Relaxed surfaces of ZrO2 (P42/mnm)

Miller indices refer to the conventional cell with roughly a = 4.9 Å, c = 3.2 Å. A slab's termination, or an adsorbate's site, needn't be the most stable one. Unless it was free, the lattice is the bulk crystal's, which may come from another functional.

A (110) slab (12 O and 6 Zr atoms), relaxed in RPBE:
18
Lattice="3.278 0 0 0 6.9861 0 0 0 24.6951" pbc="T T F"
O 0 0 7.559
Zr 1.639 0 8.695
O 1.639 2.211 8.692
O 1.639 4.775 8.692
Zr 0 3.493 8.975
O 0 0 10.253
O 0 3.493 10.979
Zr 0 0 12.348
O 1.639 1.414 12.348
Zr 1.639 3.493 12.348
O 1.639 5.572 12.348
O 0 3.493 13.716
O 0 0 14.442
Zr 0 3.493 15.72
Zr 1.639 0 16
O 1.639 2.211 16.003
O 1.639 4.775 16.003
O 0 0 17.136

A (110) slab with H added as an adsorbate (1 H, 24 O and 12 Zr atoms, net moment 0.3 μB), relaxed in RPBE with the first 24 atoms held:
37
Lattice="6.556 0 0 0 6.9861 0 0 0 24.6951" pbc="T T F"
O 0 0 6.309
O 3.278 0 6.309
Zr 1.639 0 7.445
Zr 4.917 0 7.445
O 1.639 2.211 7.442
O 4.917 2.211 7.442
O 1.639 4.775 7.442
O 4.917 4.775 7.442
Zr 0 3.493 7.725
Zr 3.278 3.493 7.725
O 0 0 9.003
O 3.278 0 9.003
O 0 3.493 9.729
O 3.278 3.493 9.729
Zr 0 0 11.098
Zr 3.278 0 11.098
O 1.639 1.414 11.098
O 4.917 1.414 11.098
Zr 1.639 3.493 11.098
Zr 4.917 3.493 11.098
O 1.639 5.572 11.098
O 4.917 5.572 11.098
O 0 3.493 12.466
O 3.278 3.493 12.466
O 3.272 0 13.292
O 0 0.002 13.351
Zr 3.272 3.491 14.441
Zr 6.549 3.488 14.431
Zr 1.7 6.983 14.702
Zr 4.84 6.982 14.71
O 1.631 2.171 14.795
O 4.912 2.171 14.794
O 1.63 4.81 14.792
O 4.913 4.81 14.793
O 3.271 6.981 15.944
O 6.549 6.984 16.095
H 6.537 0.006 17.061
